Relaxed structures from a DFT study of a free-standing 0.66 nm thick (100) film of CoSi (P213); 12 atomic layers, both faces Co/Si-terminated and cut 1.32 Å above the next Co/Si layer

They can include metastable forms, forms that only their symmetry keeps from distorting, and reference structures, such as a clean host or a free molecule. Many lattices were held, and may come from another functional.

A film (6 Co and 6 Si atoms), relaxed in PBEsol:
12
Lattice="4.3833 0 0 0 4.3833 0 0 0 20.8" pbc="T T F"
Si 3.01 0.577 7.558
Co 3.613 2.737 7.73
Si 0.781 1.534 8.745
Co 1.523 3.761 8.863
Si 3.669 3.671 9.733
Co 2.793 1.528 9.848
Co 0.601 0.664 10.952
Si 1.477 2.904 11.067
Co 3.715 2.814 11.937
Si 2.972 0.657 12.055
Co 1.421 3.838 13.07
Si 0.818 1.615 13.242

A film (6 Co and 6 Si atoms), relaxed in r2SCAN:
12
Lattice="4.3833 0 0 0 4.3833 0 0 0 20.8" pbc="T T F"
Si 3.008 0.561 7.552
Co 3.611 2.719 7.725
Si 0.775 1.525 8.749
Co 1.526 3.756 8.871
Si 3.675 3.675 9.725
Co 2.793 1.534 9.84
Co 0.602 0.658 10.96
Si 1.483 2.9 11.075
Co 3.718 2.819 11.929
Si 2.967 0.666 12.051
Co 1.42 3.856 13.075
Si 0.816 1.631 13.248

A film (6 Co and 6 Si atoms, net moment 5.1 μB), relaxed in r2SCAN:
12
Lattice="4.3833 0 0 0 4.3833 0 0 0 20.8" pbc="T T F"
Si 3.044 0.569 7.509
Co 3.617 2.761 7.661
Si 0.737 1.497 8.767
Co 1.53 3.742 8.839
Si 3.676 3.693 9.727
Co 2.784 1.54 9.82
Co 0.593 0.651 10.98
Si 1.484 2.881 11.073
Si 2.929 0.694 12.033
Co 3.722 2.833 11.961
Co 1.426 3.814 13.139
Si 0.852 1.622 13.291
